Relaxed structures from a DFT study of atomic Ru adsorbed on Ru/Si-terminated CsCl-type RuSi(110)

They can include metastable forms and reference structures, such as a clean host or a free molecule. Learned potentials proposed many of the starting structures, and made any amorphous part.

A slab (Ru33Si32, net moment 1.4 μB), relaxed in rev-vdW-DF2 with the first 32 atoms held:
65
Lattice="10.1525 0 0 -3.3842 9.5719 0 0 0 20" pbc="T T F"
Ru 0.846 1.196 6
Si 3.384 1.196 6
Ru 5.922 1.196 6
Si 8.46 1.196 6
Si 0 3.59 6
Ru 2.538 3.59 6
Si 5.076 3.59 6
Ru 7.614 3.59 6
Ru -0.846 5.982 6
Si 1.692 5.982 6
Ru 4.23 5.982 6
Si 6.768 5.982 6
Si -1.692 8.375 6
Ru 0.846 8.375 6
Si 3.384 8.375 6
Ru 5.922 8.375 6
Si 0 0 8.072
Ru 2.538 0 8.072
Si 5.076 0 8.072
Ru 7.614 0 8.072
Ru -0.846 2.393 8.072
Si 1.692 2.393 8.072
Ru 4.23 2.393 8.072
Si 6.768 2.393 8.072
Si -1.692 4.786 8.072
Ru 0.846 4.786 8.072
Si 3.384 4.786 8.072
Ru 5.922 4.786 8.072
Ru -2.538 7.179 8.072
Si 0 7.179 8.072
Ru 2.538 7.179 8.072
Si 5.076 7.179 8.072
Ru 0.845 1.195 10.081
Ru 5.922 1.196 10.078
Ru 2.538 3.59 10.097
Ru 7.62 3.585 10.083
Ru -0.847 5.982 10.079
Ru 4.23 5.979 10.104
Ru 0.84 8.379 10.083
Ru 5.919 8.372 10.097
Si 3.381 1.194 10.172
Si 8.464 1.199 10.171
Si -0.001 3.585 10.171
Si 5.088 3.591 10.204
Si 1.689 5.994 10.204
Si 6.771 5.972 10.204
Si -1.691 8.38 10.172
Si 3.373 8.374 10.204
Ru 2.529 0.008 12.12
Ru 7.614 0.053 12.121
Ru 4.231 2.345 12.12
Ru -0.834 2.386 12.12
Ru 0.797 4.771 12.121
Ru -2.491 7.197 12.12
Ru 5.959 4.762 12.168
Ru 2.507 7.202 12.165
Si 0.023 0.032 12.313
Si 1.671 2.364 12.313
Si 6.77 2.447 12.257
Si 3.23 4.577 12.281
Si 8.412 4.769 12.256
Si 0.049 7.198 12.257
Si 5.225 7.398 12.288
Si 1.693 9.521 12.255
Ru 4.243 5.974 13.746

A slab (Ru33Si32, net moment 1.5 μB), relaxed in rev-vdW-DF2 with the first 32 atoms held:
65
Lattice="10.1525 0 0 -3.3842 9.5719 0 0 0 20" pbc="T T F"
Ru 0.846 1.196 6
Si 3.384 1.196 6
Ru 5.922 1.196 6
Si 8.46 1.196 6
Si 0 3.59 6
Ru 2.538 3.59 6
Si 5.076 3.59 6
Ru 7.614 3.59 6
Ru -0.846 5.982 6
Si 1.692 5.982 6
Ru 4.23 5.982 6
Si 6.768 5.982 6
Si -1.692 8.375 6
Ru 0.846 8.375 6
Si 3.384 8.375 6
Ru 5.922 8.375 6
Si 0 0 8.072
Ru 2.538 0 8.072
Si 5.076 0 8.072
Ru 7.614 0 8.072
Ru -0.846 2.393 8.072
Si 1.692 2.393 8.072
Ru 4.23 2.393 8.072
Si 6.768 2.393 8.072
Si -1.692 4.786 8.072
Ru 0.846 4.786 8.072
Si 3.384 4.786 8.072
Ru 5.922 4.786 8.072
Ru -2.538 7.179 8.072
Si 0 7.179 8.072
Ru 2.538 7.179 8.072
Si 5.076 7.179 8.072
Ru 0.859 1.19 10.077
Ru 5.921 1.199 10.084
Ru 2.547 3.577 10.077
Si 5.059 3.573 10.149
Ru 4.23 5.978 10.096
Si -1.682 8.397 10.149
Ru 0.841 8.373 10.084
Ru 5.925 8.375 10.096
Si 3.386 1.195 10.176
Si 8.458 1.187 10.166
Si 0.023 3.573 10.177
Ru 7.599 3.609 10.151
Ru -0.872 5.988 10.151
Si 1.7 5.988 10.166
Si 6.753 5.993 10.189
Si 3.38 8.378 10.182
Ru 7.596 0.026 12.125
Ru -0.804 2.306 12.116
Ru 4.244 2.405 12.114
Ru 0.943 4.776 12.116
Ru 2.508 7.188 12.125
Ru -0.852 9.556 12.114
Si 5.071 0.004 12.246
Si 1.711 2.38 12.237
Ru 5.863 4.836 12.193
Ru 7.548 7.219 12.192
Si 6.771 2.407 12.279
Si -1.461 4.622 12.256
Si 3.431 4.829 12.311
Si -0.011 7.172 12.279
Si 4.999 7.234 12.296
Si 6.744 9.514 12.309
Ru 7.472 5.486 13.929
